Relaxed structures: I-42m Cu2HgSiTe4(001) on Pa-3 PtAs2(100)

1 cell of Cu2HgSiTe4(001) on 1 of PtAs2(100), with [010] along [010]; the film is strained by −2.1% and −2.1% in the plane and +2.8% along its normal. The learned potential PET-MAD placed the film on the substrate, for up to three pairs of terminations. DFT then relaxed up to 6 Å on each side of the interface, with the rest of the substrate held and the rest of the film rigid, and the same atoms of each slab alone.

The interface (32 As, 8 Cu, 4 Hg, 16 Pt, 4 Si and 16 Te atoms), relaxed in r2SCAN+rVV10:
80
Lattice="5.9958 0 0 0 5.9958 0 0 0 60.48" pbc="T T F"
As 5.226 0.824 7.32
As 3.763 3.82 7.318
Pt 3.057 0.02 8.1
Pt 5.935 3.022 8.099
As 2.292 2.333 8.556
As 0.704 5.333 8.555
As 5.29 2.29 10.31
As 3.699 5.289 10.315
Pt 2.99 2.991 10.961
Pt 0.005 5.99 10.961
As 0.707 3.704 11.649
As 2.287 0.707 11.651
As 5.299 0.697 13.261
As 3.695 3.695 13.261
Pt 2.998 0 13.958
Pt 0 2.998 13.958
As 2.301 2.301 14.655
As 0.697 5.299 14.655
As 5.299 2.301 16.259
As 3.695 5.299 16.259
Pt 0 0 16.956
Pt 2.998 2.998 16.956
As 2.301 0.697 17.653
As 0.697 3.695 17.653
As 5.299 0.697 19.256
As 3.695 3.695 19.256
Pt 2.998 0 19.954
Pt 0 2.998 19.954
As 2.301 2.301 20.651
As 0.697 5.299 20.651
As 5.299 2.301 22.254
As 3.695 5.299 22.254
Pt 0 0 22.952
Pt 2.998 2.998 22.952
As 2.301 0.697 23.649
As 0.697 3.695 23.649
As 5.298 0.698 25.253
As 3.699 3.69 25.261
Pt 5.995 2.991 25.955
Pt 3.01 5.988 25.953
As 0.708 5.283 26.621
As 2.305 2.287 26.654
As 5.304 2.289 28.262
As 3.718 5.298 28.253
Pt 0.056 0.001 28.85
Pt 2.986 2.971 28.908
As 0.699 3.752 29.553
As 2.349 0.672 29.675
Cu 1.364 2.676 31.511
Te 3.643 3.77 31.58
Te 5.925 0.637 31.695
Si 4.331 1.907 33.202
Hg 1.395 4.714 33.219
Te 2.924 0.512 34.826
Te 5.697 3.249 34.907
Cu 1.355 1.916 36.253
Cu 4.353 4.914 36.257
Te 5.976 0.3 37.652
Te 2.722 3.542 37.652
Hg 4.346 1.918 39.288
Si 1.349 4.916 39.283
Te 2.728 0.286 40.917
Te 5.972 3.541 40.915
Cu 1.355 1.916 42.317
Cu 4.353 4.914 42.314
Te 5.72 0.544 43.713
Te 2.978 3.298 43.712
Si 4.347 1.918 45.344
Hg 1.348 4.916 45.349
Te 2.974 0.543 46.975
Te 5.726 3.284 46.977
Cu 1.355 1.916 48.374
Cu 4.353 4.914 48.378
Te 5.942 0.311 49.773
Te 2.761 3.525 49.771
Si 1.351 4.915 51.358
Hg 4.349 1.917 51.529
Te 2.481 0.419 53.053
Te 0.237 3.397 53.051
Cu 4.345 4.89 53.103

The strained slab of I-42m Cu2HgSiTe4(001) alone (8 Cu, 4 Hg, 4 Si and 16 Te atoms), relaxed in r2SCAN+rVV10:
32
Lattice="5.9958 0 0 0 5.9958 0 0 0 35.84" pbc="T T F"
Cu 1.407 2.001 7.125
Te 5.571 0.453 7.178
Te 3.287 3.49 7.179
Hg 1.409 4.944 8.752
Si 4.411 1.956 8.869
Te 3.005 0.568 10.466
Te 5.814 3.34 10.473
Cu 1.416 1.956 11.858
Cu 4.413 4.954 11.862
Te 0.041 0.34 13.257
Te 2.782 3.582 13.258
Hg 4.406 1.958 14.894
Si 1.409 4.956 14.888
Te 2.788 0.326 16.522
Te 0.036 3.58 16.52
Cu 1.415 1.956 17.923
Cu 4.413 4.954 17.919
Te 5.78 0.584 19.318
Te 3.039 3.338 19.318
Si 4.407 1.958 20.949
Hg 1.408 4.955 20.954
Te 3.034 0.582 22.581
Te 5.786 3.324 22.583
Cu 1.416 1.956 23.98
Cu 4.413 4.954 23.983
Te 0.006 0.35 25.378
Te 2.821 3.565 25.377
Si 1.411 4.954 26.963
Hg 4.409 1.956 27.134
Te 2.541 0.459 28.659
Te 0.297 3.437 28.656
Cu 4.405 4.93 28.708
